Relaxed structures: amorphous SiO2/HfO2 with an oxide layer of 75% Yb and 25% La

Each slab has the added oxide between SiO2 below and HfO2 above. Learned potentials melted, quenched and relaxed it. DFT then relaxed only its middle, for up to 12 steps.

A slab (Hf24La2O108Si24Yb6), relaxed in r2SCAN:
164
Lattice="10.5 0 0 0 10.5 0 0 0 29" pbc="T T F"
O 0.8 4.905 5.168
O 2.121 7.28 5.152
O 0.813 2.128 5.514
O 10.127 7.461 5.524
O 3.674 9.359 5.458
O 4.831 1.484 5.562
O 3.021 3.514 5.629
Si 0.868 6.426 5.736
O 6.137 9.443 5.793
Si 1.425 3.586 5.917
O 0.05 10.174 5.927
Si 4.831 10.38 6.036
Si 3.241 7.932 6.124
Si 4.372 2.923 6.318
O 5.405 4.219 6.302
O 4.287 6.705 6.309
O 6.742 6.724 6.545
Si 9.913 8.779 6.477
Si 0.687 0.964 6.664
O 8.355 8.876 6.707
Si 6.857 8.357 6.789
Si 5.452 5.758 6.916
O 2.126 0.716 7.406
O 1.055 6.288 7.355
O 1.073 3.748 7.492
O 2.691 8.242 7.642
O 4.603 10.493 7.628
O 10.264 1.556 7.887
O 4.023 2.496 7.861
O 0.096 8.623 7.939
Si 1.317 7.613 8.245
Si 3.498 0.993 8.259
O 6.269 8.581 8.275
O 5.309 5.519 8.522
Si 0.381 2.865 8.647
O 9.552 3.823 8.947
O 6.723 3.315 9.005
Si 8.201 3.509 9.712
Si 5.969 4.611 9.665
O 3.353 0.623 9.819
O 1.393 7.252 9.785
Si 6.483 8.99 9.819
O 1.242 2.633 9.963
O 7.299 10.384 9.953
O 7.549 5.078 10.266
O 7.229 7.715 10.514
O 5.035 9.172 10.495
O 8.497 2.249 10.627
O 5.15 4.521 11.008
Si 3.784 10.061 11
O 3.545 6.509 11.084
Si 2.227 7.431 11.149
Si 7.734 0.889 11.183
O 2.589 8.994 11.326
Si 7.769 6.459 11.356
Si 1.422 3.176 11.495
O 9.37 6.494 11.456
O 2.799 3.973 11.627
O 0.259 4.288 11.759
O 6.403 1.557 11.855
Si 3.897 5.128 11.887
O 8.719 0.132 12.147
O 4.127 0.365 12.34
O 1.302 6.774 12.328
Si 10.493 5.775 12.385
O 1.382 1.913 12.48
O 6.995 6.125 12.681
Si 5.449 1.015 13.08
O 4.05 5.462 13.444
O 6.33 10.323 13.75
O 10.051 5.6 13.899
Si 1.284 1.498 14.061
O 4.971 2.182 14.082
Yb 8.662 10.3 14.197
O 2.031 0.129 14.461
O 10.208 1.407 14.469
La 6.293 6.014 14.859
O 1.917 2.725 14.964
O 8.125 8.235 14.964
Yb 2.817 6.159 15.22
O 4.31 7.979 15.237
O 1.436 7.921 15.287
Yb 9.868 7.038 15.54
Hf 2.864 9.279 15.644
La 10.023 3.559 15.68
Yb 6.171 9.444 15.683
Yb 3.89 2.59 15.798
O 7.711 0.421 15.91
O 4.456 4.912 16.025
O 8.272 5.391 15.979
O 4.381 0.206 16.103
O 0.991 5.346 16.091
O 10.029 1.762 17.644
O 2.859 6.776 17.627
O 6.287 6.848 17.555
O 9.835 6.897 17.709
O 2.575 9.5 17.678
O 2.797 1.584 17.754
O 6.044 1.71 17.772
O 9.958 9.642 17.841
O 2.803 4.262 17.904
O 6.349 4.373 17.927
O 9.81 4.363 17.902
O 6.193 9.574 17.859
Yb 8.099 0.442 17.955
Hf 4.586 5.546 18.082
Hf 1.114 5.611 18.134
Hf 8.02 5.61 18.072
Hf 4.568 0.441 18.208
Hf 1.012 0.453 18.262
Hf 2.816 8.182 19.321
Hf 6.326 8.204 19.323
Hf 9.784 8.285 19.317
Hf 2.795 2.96 19.413
Hf 6.294 2.969 19.365
Hf 9.784 2.991 19.385
O 8.065 1.938 19.482
O 1.087 7.135 19.513
O 4.57 7.096 19.486
O 8.036 7.105 19.458
O 1.044 1.837 19.696
O 4.494 1.847 19.701
O 1.054 4.377 19.805
O 4.546 4.379 19.787
O 8.095 4.418 19.806
O 1.1 9.646 19.828
O 4.439 9.604 19.77
O 8.06 9.568 19.782
O 2.8 3.225 21.452
O 6.297 3.227 21.454
O 9.799 3.221 21.456
O 2.8 8.473 21.468
O 6.298 8.474 21.468
O 9.799 8.47 21.467
O 2.8 0.499 21.655
O 6.303 0.499 21.658
O 9.8 0.494 21.66
O 9.802 5.749 21.654
O 2.799 5.751 21.653
O 6.305 5.751 21.658
Hf 1.05 4.636 21.938
Hf 4.551 4.639 21.938
Hf 8.052 4.637 21.941
Hf 1.051 9.885 21.951
Hf 4.55 9.886 21.951
Hf 8.049 9.884 21.953
Hf 2.801 1.975 23.037
Hf 6.301 1.975 23.039
Hf 9.801 1.97 23.04
Hf 2.801 7.218 23.047
Hf 6.302 7.22 23.049
Hf 9.802 7.217 23.047
O 1.053 3.265 23.409
O 4.547 3.267 23.409
O 8.046 3.264 23.411
O 1.051 8.512 23.423
O 4.549 8.512 23.423
O 8.046 8.511 23.425
O 1.051 0.827 23.47
O 4.551 0.828 23.468
O 8.051 0.826 23.473
O 1.05 6.071 23.469
O 4.55 6.072 23.467
O 8.056 6.071 23.472

A slab (Hf24La2O108Si24Yb6), relaxed in r2SCAN:
164
Lattice="10.5 0 0 0 10.5 0 0 0 29" pbc="T T F"
O 8.537 1.519 5.148
O 7.627 9.33 5.184
O 7.318 6.586 5.25
O 8.149 4.062 5.423
O 9.685 7.836 5.38
O 0.241 3.421 5.491
O 1.026 5.926 5.654
Si 9.214 2.897 5.807
O 5.529 4.662 5.795
Si 8.112 7.9 5.815
Si 7.677 0.293 5.879
O 2.837 4.144 6.042
Si 7.079 5.138 5.985
Si 0.442 7.311 6.233
O 6.146 0.677 6.312
Si 1.261 4.443 6.292
O 1.574 8.473 6.499
Si 4.309 4.074 6.721
O 4.557 2.524 7.033
O 8.451 0.153 7.297
O 9.367 2.627 7.405
O 7.882 7.853 7.435
Si 5.653 1.527 7.632
O 7.405 5.312 7.576
O 10.353 6.924 7.684
O 3.285 7.091 7.797
O 0.984 4.418 7.912
Si 2.449 8.462 7.882
Si 8.473 1.536 8.165
O 7.002 2.208 8.235
O 4.376 4.827 8.155
O 3.362 9.729 8.23
Si 7.291 6.694 8.425
O 5.745 7.101 8.573
Si 4.351 6.326 8.731
O 4.978 0.915 9.006
Si 0.129 7.487 9.174
O 1.517 8.313 9.18
Si 0.791 4.567 9.505
O 9.065 0.965 9.55
O 9.625 8.649 9.632
Si 3.833 10.42 9.644
O 7.947 6.578 9.862
O 10.134 3.556 10.037
O 0.378 6.097 9.999
O 2.217 4.21 10.228
O 3.887 6.316 10.298
O 2.447 0.495 10.353
Si 9.202 10.04 10.362
O 4.604 9.658 10.857
O 7.623 3.941 11.04
O 7.81 9.706 11.028
Si 3.412 4.925 11.075
O 4.799 4.086 11.153
Si 9.216 3.519 11.39
O 10.425 10.395 11.399
Si 1.551 10.319 11.56
Yb 6.273 0.239 11.881
Yb 8.057 6.157 11.865
O 1.972 8.817 11.895
Si 6.196 3.763 11.954
O 9.693 4.899 12.173
O 9.336 2.286 12.348
O 6.121 2.27 12.444
O 2.817 5.43 12.477
La 3.816 8.022 12.746
O 1.67 0.77 12.924
O 6.5 5.066 12.947
Yb 0.893 5.274 13.42
O 5.598 9.454 13.523
O 7.773 0.18 13.57
Yb 9.779 0.863 13.804
O 8.706 6.865 13.831
O 10.112 9.181 14.229
Si 2.401 0.57 14.401
O 2.886 9.534 14.503
O 1.886 6.781 14.639
Si 6.728 9.973 14.589
O 0.693 3.794 14.717
O 3.286 1.812 14.822
O 4.595 6.643 14.81
Si 9.006 8.143 14.783
O 7.505 8.657 15.24
La 6.779 5.71 15.396
O 1.09 0.638 15.468
Si 3.19 6.343 15.553
O 6.245 0.543 15.687
Yb 1.284 8.726 15.7
O 8.922 1.131 15.838
O 5.742 3.793 15.919
Yb 1.939 2.875 16.031
O 3.167 4.829 16.168
O 9.752 7.679 16.163
O 8.385 3.844 16.334
Hf 7.035 2.226 16.35
O 2.98 7.484 16.741
Hf 9.722 0.644 17.521
O 0.304 2.464 17.744
Hf 4.519 4.103 17.694
O 5.677 5.915 17.731
O 0.586 9.401 17.711
O 8.304 6.045 17.772
O 5.703 2.425 17.907
Hf 9.472 4.273 17.904
O 5.528 8.954 17.898
O 0.323 5.86 17.951
O 2.906 2.978 18.086
O 8.186 1.801 18.187
Hf 9.499 7.686 18.221
O 8.505 9.58 18.21
Hf 4.336 7.439 18.282
O 3.395 5.517 18.821
Hf 6.795 9.265 19.333
O 2.742 0.587 19.374
Hf 1.596 2.245 19.402
Hf 6.988 5.862 19.391
O 2.775 7.914 19.438
Hf 6.835 2.44 19.51
O 8.193 4.133 19.455
Hf 1.619 5.993 19.468
Hf 1.613 9.546 19.493
O 8.054 7.592 19.661
O 0.209 0.662 19.834
O 5.627 4.149 19.837
O 6.097 0.589 19.938
O 0.685 4.13 19.901
O 0.288 7.665 19.881
O 5.583 7.49 19.959
O 6.825 2.369 21.549
O 6.822 9.379 21.548
O 1.577 2.364 21.57
O 1.576 5.868 21.573
O 6.823 5.873 21.552
O 1.577 9.37 21.571
O 4.293 5.872 21.75
O 4.296 2.371 21.753
O 9.55 2.365 21.757
O 9.55 5.869 21.76
O 4.293 9.372 21.751
O 9.55 9.368 21.755
Hf 5.413 0.622 22.032
Hf 5.411 4.122 22.033
Hf 5.41 7.623 22.031
Hf 0.168 0.617 22.052
Hf 0.165 4.117 22.055
Hf 0.166 7.62 22.054
Hf 8.073 2.367 23.138
Hf 8.073 5.87 23.139
Hf 8.073 9.37 23.137
Hf 2.832 2.368 23.152
Hf 2.832 5.87 23.152
Hf 2.832 9.37 23.153
O 1.537 0.621 23.529
O 6.78 0.626 23.509
O 1.535 4.119 23.529
O 6.78 4.124 23.506
O 1.536 7.621 23.529
O 6.78 7.629 23.502
O 3.981 0.619 23.569
O 9.223 0.616 23.571
O 3.979 4.121 23.567
O 9.219 4.117 23.57
O 3.98 7.62 23.568
O 9.22 7.62 23.572

A slab (Hf24La2O108Si24Yb6), relaxed in r2SCAN:
164
Lattice="10.5 0 0 0 10.5 0 0 0 29" pbc="T T F"
O 0.289 7.352 5.198
O 8.168 8.371 5.196
O 5.524 9.154 5.327
O 7.539 0.433 5.356
O 8.546 5.795 5.405
O 2.95 8.216 5.402
O 7.878 3.098 5.731
Si 9.219 7.242 5.731
Si 7.068 9.426 5.798
O 3.415 0.221 6.058
O 9.895 1.526 6.125
O 10.325 4.081 6.103
Si 1.636 7.568 6.124
Si 4.06 9.236 6.057
Si 8.265 1.59 6.233
Si 8.732 4.411 6.224
O 1.94 2.366 6.251
Si 0.412 2.685 6.668
O 2.099 6.208 6.897
Si 2.875 1.327 7.102
O 9.375 7.399 7.348
O 1.203 8.597 7.314
O 7.112 9.356 7.43
O 4.313 8.902 7.608
O 4.19 2.051 7.748
O 7.849 1.303 7.812
O 8.316 4.594 7.768
Si 10.303 8.498 8.111
O 9.588 9.929 8.062
O 1.874 0.763 8.292
O 0.317 2.795 8.296
O 5.764 4.244 8.297
O 3.12 4.274 8.322
Si 2.657 5.803 8.371
Si 8.041 10.284 8.397
Si 4.426 3.384 8.65
O 3.954 6.67 8.827
Si 7.243 4.416 8.963
Si 4.31 8.193 9.021
Si 0.954 1.691 9.312
O 1.622 6.034 9.553
O 10.453 8.063 9.645
O 5.739 8.329 9.768
O 7.563 10.216 9.927
O 7.536 3.14 9.956
O 7.374 5.693 9.994
O 3.155 8.873 9.954
O 10.339 0.947 10.238
O 4.507 3.013 10.217
O 1.939 2.356 10.444
Si 0.558 6.804 10.476
O 9.923 5.641 10.6
Si 6.298 9.56 10.667
O 4.979 0.039 10.86
Si 8.456 5.761 11.218
Si 3.609 9.712 11.245
Si 7.552 2.946 11.567
O 2.438 0.125 11.803
Si 9.922 0.89 11.846
Si 4.551 3.344 11.803
Si 2.114 1.709 11.93
O 1.085 7.305 11.901
O 8.532 1.758 12.014
O 6.694 9.079 12.143
O 6.064 2.839 12.218
O 8.132 4.39 12.159
O 4.134 4.816 12.196
O 8.436 6.862 12.375
O 4.06 8.64 12.403
O 9.845 9.962 12.499
O 0.647 1.761 12.633
O 3.477 2.315 12.647
Si 5.526 8.711 13.23
La 2.939 6.477 13.266
Yb 10.094 8.104 13.562
O 5.713 7.222 13.771
Yb 7.652 5.576 14.043
O 5.377 9.969 14.22
O 0.987 6.096 14.332
O 1.211 8.854 14.779
Yb 4.281 1.207 15.007
O 5.84 5.148 14.984
O 9.025 6.707 15.124
O 6.316 1.947 15.172
O 9.082 9.542 15.245
O 2.228 1.361 15.43
O 3.591 7.462 15.455
Yb 0.448 0.202 15.585
O 8.214 4.005 15.571
Yb 7.045 10.43 15.643
O 6.751 8.229 15.901
Hf 0.156 5.451 16.006
Hf 5.375 6.854 15.959
O 0.443 3.405 16.13
O 4.127 3.083 16.176
Hf 6.11 3.61 16.272
Hf 1.88 7.899 16.493
Hf 8.625 8.066 16.785
Hf 2.27 2.87 16.889
O 1.962 5.76 16.858
O 5.328 0.156 17.017
O 0.021 7.237 17.044
Hf 9.022 3.144 17.214
O 1.289 9.756 17.235
O 9.746 1.241 17.477
O 5.402 5.477 17.454
O 7.849 9.849 17.581
O 7.148 2.981 17.845
O 9.7 4.819 17.912
O 7.774 6.682 17.88
O 2.7 1.365 18.161
O 2.769 8.065 18.358
O 2.574 3.823 18.609
Hf 6.037 9.984 18.737
O 5.638 8.095 18.77
O 9.461 8.406 18.902
Hf 2.433 10.025 18.91
Yb 2.595 5.936 19.026
Hf 9.39 10.373 19.016
Hf 6.153 6.252 19.211
Hf 9.484 6.38 19.283
O 4.313 0.071 19.776
La 4.009 2.65 19.774
O 7.651 0.146 19.892
O 4.464 5.259 19.898
O 0.737 5.686 19.893
O 0.773 10.44 19.862
O 7.834 5.441 19.96
O 2.561 1.478 21.512
O 6.057 1.475 21.511
O 9.56 1.473 21.511
O 2.553 6.726 21.507
O 6.06 6.724 21.509
O 9.562 6.723 21.509
O 2.558 4.2 21.702
O 6.06 4.198 21.702
O 9.56 4.195 21.698
O 6.059 9.448 21.701
O 9.56 9.447 21.7
O 2.56 9.452 21.703
Hf 0.81 0.068 21.994
Hf 4.31 0.069 21.995
Hf 7.81 0.066 21.993
Hf 0.808 5.317 21.991
Hf 4.309 5.316 21.99
Hf 7.811 5.315 21.991
Hf 2.559 2.732 23.095
Hf 6.059 2.73 23.094
Hf 9.559 2.731 23.093
Hf 2.558 7.98 23.091
Hf 6.059 7.981 23.09
Hf 9.56 7.98 23.092
O 0.81 1.44 23.466
O 4.31 1.441 23.467
O 7.809 1.439 23.463
O 0.807 3.882 23.52
O 4.309 3.882 23.52
O 7.811 3.881 23.521
O 0.809 6.689 23.465
O 4.305 6.691 23.458
O 7.811 6.689 23.461
O 0.808 9.131 23.521
O 4.31 9.131 23.52
O 7.808 9.13 23.52

A slab (Hf24La2O108Si24Yb6), relaxed in r2SCAN:
164
Lattice="10.5 0 0 0 10.5 0 0 0 29" pbc="T T F"
O 8.62 4.161 5.16
O 0.747 5.16 5.318
O 5.714 4.137 5.352
O 2.702 7.331 5.445
O 5.277 7.773 5.632
O 3.892 2.138 5.78
Si 7.195 4.681 5.83
O 7.341 6.293 5.769
Si 10.064 4.243 5.98
Si 2.022 5.938 6.035
O 3.81 9.864 5.957
O 3.202 4.806 6.068
Si 4.367 3.67 6.203
Si 3.845 8.242 6.2
O 0.061 2.708 6.329
O 7.486 8.92 6.418
Si 6.628 7.547 6.486
O 9.301 0.423 6.598
Si 3.911 0.792 6.738
Si 8.727 9.537 7.249
O 9.757 8.275 7.331
O 7.202 4.192 7.368
O 9.688 4.899 7.431
O 1.394 6.51 7.417
Si 9.943 1.676 7.453
O 2.667 0.768 7.749
O 5.21 1.019 7.734
O 4.679 3.568 7.792
O 3.847 7.892 7.804
O 6.277 7.185 8.053
Si 0.535 7.675 8.138
Si 8.517 4.153 8.288
O 8.979 2.593 8.405
O 1.433 8.998 8.382
O 0.371 0.977 8.584
Si 5.148 2.332 8.721
O 8.257 10.079 8.7
Si 1.675 0.043 8.786
Si 4.896 7.31 8.91
O 6.501 2.655 9.493
O 8.492 5.074 9.646
O 4.81 5.845 9.571
O 10.477 7.056 9.577
O 4.165 1.987 10.03
O 4.728 8.295 10.21
O 2.322 0.073 10.259
Si 8.406 9.92 10.315
O 0.328 4.501 10.433
Si 9.799 5.746 10.352
O 2.882 4.702 10.581
O 9.955 10.127 10.746
Si 2.96 1.387 10.938
O 8.022 8.44 10.883
Si 4.363 5.17 10.964
O 1.776 2.428 11.182
O 7.33 0.305 11.258
Si 1.607 4.031 11.272
O 2.223 7.863 11.255
Yb 6.231 2.231 11.482
Si 3.767 7.949 11.491
Yb 0.252 8.528 11.735
O 5.24 4.137 11.759
O 9.626 6.314 11.868
O 4.283 6.454 12.091
O 3.682 0.918 12.313
O 4.327 8.939 12.685
Yb 7.164 9.058 12.666
O 1.575 4.458 12.817
O 7.428 2.866 13.043
O 6.884 6.949 13.239
Si 3.339 10.144 13.345
O 9.284 8.513 13.428
O 1.793 9.648 13.376
Hf 8.843 6.58 13.721
Hf 5.212 6.096 14.055
Si 7.199 3.521 14.468
O 4.035 0.044 14.713
O 5.787 4.342 14.665
Hf 1.563 4.833 14.691
O 0.146 6.313 14.713
O 8.247 4.772 14.76
O 7.237 10.024 14.788
O 3.297 5.928 14.923
O 0.026 3.711 15.229
O 9.624 0.921 15.351
O 5.491 7.444 15.489
La 0.399 9.15 15.467
Si 8.026 0.773 15.585
O 7.293 2.237 15.558
O 2.473 3.12 15.688
O 8.375 7.305 15.788
Hf 6.918 8.54 16.344
Hf 0.459 2.218 16.409
O 1.527 0.546 16.483
Yb 9.486 5.275 16.46
O 2.608 8.435 16.495
Yb 3.535 10.37 16.667
Hf 3.165 6.63 16.865
O 1.261 5.53 17.005
O 7.98 10.439 17.022
Si 3.116 3.169 17.192
O 9.479 3.027 17.533
O 3.92 4.558 17.453
O 5.366 9.539 17.629
O 4.037 1.889 17.655
O 0.128 8.785 17.676
O 1.684 3.122 18.049
O 4.791 6.96 18.028
O 7.819 8.213 18.304
O 8.259 5.28 18.358
O 2.41 6.739 18.894
Hf 8.386 10.089 18.969
O 7.762 1.487 19.143
Hf 1.366 4.966 19.089
Hf 8.493 3.378 19.208
Hf 1.126 8.298 19.247
Yb 4.952 5.229 19.291
Hf 5.06 8.43 19.312
La 5.436 1.542 19.525
O 10.395 6.694 19.543
Hf 8.309 6.812 19.628
O 3.225 9.275 19.743
O 6.5 3.809 19.8
O 10.178 4.117 19.951
O 3.095 4.403 19.974
O 6.356 6.772 19.993
O 10.042 9.592 19.97
O 6.566 9.773 19.957
O 1.359 2.853 21.533
O 4.858 2.859 21.53
O 8.366 2.853 21.533
O 1.362 8.103 21.541
O 4.861 8.107 21.538
O 8.37 8.102 21.541
O 1.358 0.131 21.736
O 4.86 0.133 21.73
O 8.362 0.129 21.735
O 1.361 5.381 21.734
O 4.862 5.385 21.726
O 8.363 5.382 21.73
Hf 3.111 4.271 22.014
Hf 6.611 4.272 22.014
Hf 10.112 4.268 22.018
Hf 3.108 9.519 22.023
Hf 6.61 9.52 22.022
Hf 10.112 9.517 22.027
Hf 1.359 1.608 23.121
Hf 4.859 1.608 23.115
Hf 8.36 1.606 23.119
Hf 1.362 6.854 23.125
Hf 4.863 6.855 23.12
Hf 8.365 6.853 23.124
O 3.11 0.463 23.545
O 6.608 0.462 23.543
O 10.108 0.46 23.549
O 3.108 2.903 23.489
O 6.608 2.902 23.485
O 10.109 2.902 23.494
O 3.115 5.708 23.542
O 6.612 5.709 23.541
O 10.111 5.707 23.546
O 10.115 8.149 23.503
O 3.11 8.151 23.497
O 6.613 8.151 23.494

A slab (Hf24La2O108Si24Yb6), relaxed in r2SCAN:
164
Lattice="10.5 0 0 0 10.5 0 0 0 29" pbc="T T F"
O 6.755 5.609 5.197
O 3.919 6.022 5.188
O 9.316 6.219 5.205
O 10.026 8.776 5.204
O 8.464 3.611 5.372
O 1.366 6.71 5.37
O 8.96 0.891 5.586
Si 8.218 5.173 5.771
Si 10.4 7.28 5.772
O 2.693 2.35 5.884
O 5.055 3.831 5.939
Si 5.292 5.45 5.871
O 0.951 0.298 6.052
Si 9.948 10.167 6.054
Si 2.692 6.386 6.222
Si 8.991 2.382 6.291
O 4.995 1.237 6.579
Si 1.38 1.749 6.65
Si 4.161 2.634 6.556
O 0.071 2.704 6.563
O 3.12 7.67 7.116
O 5.401 6.365 7.238
O 5.299 9.043 7.19
O 2.547 5.173 7.315
O 8.339 5.241 7.39
O 10.437 7.407 7.403
O 8.08 2.36 7.645
O 9.418 9.768 7.552
Si 5.199 0.071 7.705
Si 4.609 7.704 7.773
O 3.86 3.095 8.078
O 1.715 1.569 8.213
O 6.625 0.3 8.413
Si 9.597 8.398 8.402
Si 3.162 4.442 8.643
O 3.906 0.121 8.683
O 8.208 7.57 8.671
Si 8.342 5.941 8.831
Si 7.478 1.586 8.946
Si 2.602 0.857 9.339
O 4.987 7.613 9.343
O 1.76 4.298 9.514
O 4.281 5.146 9.542
O 9.686 5.435 9.613
O 6.951 5.622 9.629
O 6.497 2.537 9.844
O 10.374 8.472 9.797
O 8.717 1.172 9.932
Si 5.461 6.137 10.028
O 1.577 10.361 10.067
O 3.185 1.878 10.446
Si 0.401 4.601 10.362
O 2.567 8.017 10.697
Si 1.234 8.87 10.677
O 10.22 3.204 10.85
Si 9.234 1.982 11.282
Si 6.366 2.77 11.476
O 5.327 6.653 11.531
Yb 4.533 8.684 11.507
O 6.579 9.415 11.521
O 0.851 5.504 11.649
Si 3.661 1.45 11.947
O 7.868 2.457 12.039
O 5.954 4.204 11.991
O 5.245 1.734 12.087
O 0.534 9.056 12.129
O 3.33 10.388 12.232
O 9.92 0.957 12.295
La 8.374 9.088 12.333
O 2.598 2.147 12.956
Yb 1.214 0.261 13.122
Si 1.58 5.679 13.079
O 3.216 5.652 13.213
Yb 5.466 5.633 13.356
O 7.265 6.966 13.568
O 4.534 8.237 13.621
O 1.315 7.114 13.859
O 1.072 4.524 14.093
Hf 3.205 7.362 14.616
Yb 2.582 3.056 14.833
O 0.298 10.095 14.943
O 9.408 6.449 15.042
Si 7.909 7.07 15.034
O 4.666 3.772 15.074
O 8.159 8.668 15.427
O 0.497 2.609 15.595
O 2.679 1.076 15.72
O 4.429 6.226 15.655
Yb 0.353 8.02 15.724
Yb 10.278 4.66 15.782
O 2.489 8.625 15.937
O 7.068 6.255 16.142
Si 4.312 4.745 16.307
Hf 0.755 0.901 16.397
La 4.223 10.099 16.675
O 2.791 4.347 16.779
O 0.971 6.173 16.772
Hf 8.2 9.699 17.218
O 6.511 0.247 17.285
O 9.389 0.821 17.28
O 10.142 8.755 17.608
O 5.225 4.771 17.672
O 5.043 8.03 17.847
O 10.197 4.196 17.911
Hf 6.487 6.536 18.032
O 4.381 1.255 18.349
O 7.87 7.947 18.34
O 1.251 1.106 18.393
Hf 1.496 5.15 18.363
O 7.718 5.393 19.042
O 2.952 9.67 19.146
Hf 6.368 0.949 19.208
O 2.96 6.25 19.181
Hf 9.782 1.015 19.338
O 8.075 2.34 19.283
O 2.698 3.434 19.317
O 8.154 10.235 19.279
Hf 9.611 8.076 19.407
Hf 2.877 1.19 19.536
Hf 9.024 4.088 19.516
Hf 4.378 4.441 19.533
Hf 3.991 8.046 19.503
O 0.098 6.3 19.764
O 5.381 6.321 19.942
O 5.482 2.819 20.001
O 0.108 9.734 20.037
O 5.499 9.815 20.018
O 0.074 2.757 20.073
O 4.138 1.033 21.588
O 9.388 1.038 21.586
O 4.142 4.534 21.588
O 9.391 4.54 21.587
O 4.144 8.039 21.591
O 9.395 8.032 21.589
O 1.413 1.033 21.782
O 6.662 1.035 21.785
O 1.417 4.534 21.784
O 6.666 4.535 21.782
O 1.421 8.033 21.782
O 6.669 8.032 21.784
Hf 0.299 2.784 22.069
Hf 5.548 2.785 22.072
Hf 0.301 6.285 22.073
Hf 5.552 6.284 22.073
Hf 0.301 9.782 22.069
Hf 5.549 9.783 22.073
Hf 2.884 1.032 23.171
Hf 8.133 1.034 23.17
Hf 2.884 4.531 23.172
Hf 8.136 4.534 23.172
Hf 2.887 8.033 23.174
Hf 8.138 8.033 23.172
O 4.175 2.783 23.541
O 9.426 2.786 23.538
O 4.179 6.281 23.542
O 9.429 6.284 23.544
O 4.179 9.785 23.546
O 9.428 9.786 23.537
O 1.735 2.781 23.598
O 6.985 2.786 23.599
O 1.738 6.284 23.602
O 6.989 6.283 23.601
O 1.736 9.782 23.598
O 6.987 9.782 23.599

A slab (Hf24La2O108Si24Yb6), relaxed in r2SCAN:
164
Lattice="10.5 0 0 0 10.5 0 0 0 29" pbc="T T F"
O 10.09 9.16 5.185
O 9.346 1.275 5.269
O 10.116 6.56 5.254
O 9.196 4.045 5.4
O 2.081 8.043 5.494
Si 0.441 7.893 5.766
O 7.469 5.895 5.935
Si 9.087 5.543 6.046
Si 9.2 10.285 5.961
O 4.703 9.292 6.085
O 7.614 9.796 6.057
Si 9.341 2.633 6.19
O 4.55 5.86 6.241
O 5.853 1.203 6.251
Si 3.198 8.731 6.566
Si 6.062 10.117 6.596
O 5.995 3.833 6.712
Si 6.083 5.442 6.708
O 0.166 2.857 7.092
Si 6.465 2.39 7.194
O 8.076 2.392 7.169
O 2.293 9.936 7.161
Si 3.392 6.002 7.442
O 0.282 7.858 7.408
O 10.027 10.475 7.366
O 1.754 5.787 7.509
O 9.614 5.577 7.622
O 3.493 7.612 7.719
Si 1.002 10.329 8.06
O 6.267 6.156 8.151
Si 0.398 6.431 8.218
O 6.15 9.936 8.213
O 3.85 4.76 8.412
O 1.461 1.271 8.642
Si 0.568 2.601 8.634
O 6.029 2.026 8.712
O 1.596 3.69 9.289
Si 6.4 0.564 9.37
O 0.907 9.406 9.382
O 9.865 2.453 9.697
Si 3.044 4.275 9.742
Si 6.417 6.674 9.688
O 7.945 0.694 9.828
O 0.395 6.478 9.793
O 7.926 7.387 9.793
O 5.389 7.881 10.203
O 5.548 0.009 10.625
O 2.78 5.645 10.585
Si 8.699 1.865 10.691
O 6.337 5.513 10.746
O 3.8 3.315 10.796
Si 0.749 9.129 10.925
Si 1.451 6.378 11.026
O 7.796 3.004 11.3
Si 8.365 7.875 11.263
O 9.764 8.653 11.328
Si 5.636 9.026 11.348
O 1.752 7.914 11.43
O 9.373 1.021 11.936
O 7.189 8.78 11.896
O 1.238 10.221 11.96
O 0.674 5.693 12.233
O 8.61 6.523 12.209
Si 4.097 3.367 12.447
Yb 7.152 4.628 12.432
Yb 2.107 1.45 12.613
O 4.29 1.754 12.736
O 4.744 9.164 12.676
O 2.592 3.578 13.099
O 5.227 4.244 13.067
Si 9.805 5.967 13.173
Si 9.519 1.165 13.539
O 9.687 4.433 13.612
O 0.454 1.882 13.823
Yb 4.769 0.236 14.039
O 2.661 6.626 14.033
La 1.46 8.602 14.013
O 2.676 0.213 14.314
O 8.28 1.941 14.254
O 10.396 6.886 14.334
Yb 1.447 4.767 14.46
O 9.525 10.297 14.51
O 7.58 5.449 14.604
Yb 8.758 3.727 15.441
O 5.021 6.769 15.389
Si 3.425 6.68 15.483
O 6.094 0.833 15.652
Hf 8.089 0.468 15.928
O 6.648 3.546 16.009
O 0.405 3.63 16.04
La 1.455 1.44 16.052
O 2.814 5.321 16.149
O 2.816 8.103 16.096
O 3.524 2.604 16.223
Hf 6.383 5.576 16.15
O 9.144 1.756 16.92
Hf 5.434 2.407 16.972
O 7.839 9.713 17.442
O 7.217 6.804 17.465
O 8.63 4.594 17.571
O 4.967 4.663 17.647
O 1.528 10.229 17.653
Hf 2.949 3.959 17.856
O 4.812 9.958 17.874
Hf 3.048 8.884 18.016
O 1.175 4.988 18.126
O 1.56 2.417 18.235
Hf 10.216 3.513 18.205
O 4.611 7.448 18.256
Hf 6.376 8.506 18.336
O 6.541 1.606 18.459
O 4.113 2.348 18.696
Hf 8.194 5.885 19.242
O 9.688 7.168 19.174
O 2.183 7.658 19.19
Yb 8.351 0.603 19.261
Hf 1.087 0.685 19.446
Hf 5.017 5.817 19.439
Hf 4.906 0.737 19.461
O 9.961 1.975 19.476
Hf 0.871 6.314 19.543
O 3.222 4.825 19.764
O 6.641 7.209 19.825
O 3.045 10.224 19.827
O 6.581 4.645 19.893
O 9.898 4.667 19.913
O 6.519 9.903 19.902
O 10.127 9.95 19.882
O 1.288 0.63 21.529
O 4.799 0.625 21.534
O 8.299 0.63 21.531
O 1.282 5.878 21.526
O 4.798 5.875 21.528
O 8.287 5.881 21.529
O 4.791 3.349 21.718
O 1.288 3.354 21.72
O 8.288 3.354 21.722
O 1.293 8.605 21.716
O 4.796 8.602 21.721
O 8.294 8.603 21.726
Hf 3.039 4.468 22.007
Hf 6.54 4.472 22.012
Hf 10.037 4.473 22.01
Hf 3.044 9.721 22.013
Hf 6.547 9.72 22.015
Hf 10.044 9.725 22.013
Hf 1.288 1.888 23.111
Hf 4.792 1.887 23.113
Hf 8.291 1.887 23.112
Hf 1.29 7.138 23.106
Hf 4.793 7.135 23.11
Hf 8.293 7.135 23.114
O 3.041 0.596 23.48
O 6.547 0.597 23.484
O 10.044 0.597 23.487
O 3.04 3.037 23.538
O 6.537 3.038 23.541
O 10.039 3.039 23.539
O 3.04 5.845 23.472
O 6.542 5.845 23.485
O 10.037 5.846 23.482
O 3.041 8.285 23.538
O 6.541 8.287 23.543
O 10.046 8.288 23.539
